Computed properties of K2Li2HfTe4 (C222)

K2Li2HfTe4 was modelled from K2Li2ZrTe4 (C222; itself a constructed crystal) by replacing Zr by Hf.

How was it computed?
The geometry is from r2SCAN (our DFT code, 500 eV cutoff) under symmetry constraints. Single-point runs followed with the hybrid HSE06 (our DFT code). Values from PBEsol (our DFT code) and the machine-learned potential PET-OMat-S+D3(BJ) follow a separate relaxation.

Computing times, on virtual CPUs of a shared AMD EPYC server
Method | k-points | One run
r2SCAN (our DFT code) | 4×4×4 | 78 s on 1 CPU
PBEsol (our DFT code) | 4×4×4 | 42 s on 1 CPU
r2SCAN+D3(BJ)-ATM (our DFT code) | 4×4×4 | 39 s on 1 CPU
DD-RSH-CAM (VASP) | 2×2×2 | not given
HSE06 (our DFT code) | 2×2×2 | 43 s on 1 CPU
PET-OMat-S+D3(BJ) | n/a | under 1 s on 1 CPU
One run is the wall time to compute the 9-atom cell from scratch, at fixed geometry with those k-points, plus any analysis of its bands, orbitals and charges, which differs between methods. One run of DD-RSH-CAM (VASP) leaves out the run for its permittivity.

Spin-orbit coupling is left out of the properties listed below, though the crystal holds Te.

Where are the atoms?
The crystal is orthorhombic, C222 (No. 21), with a = 6.567 Å, b = 14.534 Å, c = 6.554 Å. Its sites are Li 2a (0, 0, 0), 2c (0, 1/2, 1/2); K 4k (1/4, 1/4, 0.247); Hf 2b (0, 1/2, 0); Te 8l (0.239, 0.6077, 0.239).

What is known of its stability?
At 0 K, r2SCAN finds no imaginary vibration at the zone centre.

What does the calculation predict?
Property | Method and value
Band gap (eV) | r2SCAN gives 2.05, HSE06 gives 2.44, PBEsol gives 1.58
Formation energy (eV/atom) | r2SCAN gives −1.176, PBEsol gives −0.954, PET-OMat-S+D3(BJ) gives −0.980
Volume per atom (Å³) | r2SCAN gives 34.75, PBEsol gives 33.00, PET-OMat-S+D3(BJ) gives 32.11
Mean static permittivity | r2SCAN gives 10.3, PBEsol gives 10.7
Bulk modulus (GPa) | PBEsol gives 14, PET-OMat-S+D3(BJ) gives 16
Harmonic-mean electron mass (m_e) | r2SCAN gives 1.033
Harmonic-mean hole mass (m_e) | r2SCAN gives 0.67, PBEsol gives 0.59

In r2SCAN the gap is direct; the valence edge is mainly Te p; the conduction edge is mainly Hf d. The hybrid DD-RSH-CAM in the program VASP disagrees on the band gap, giving 3.08 eV.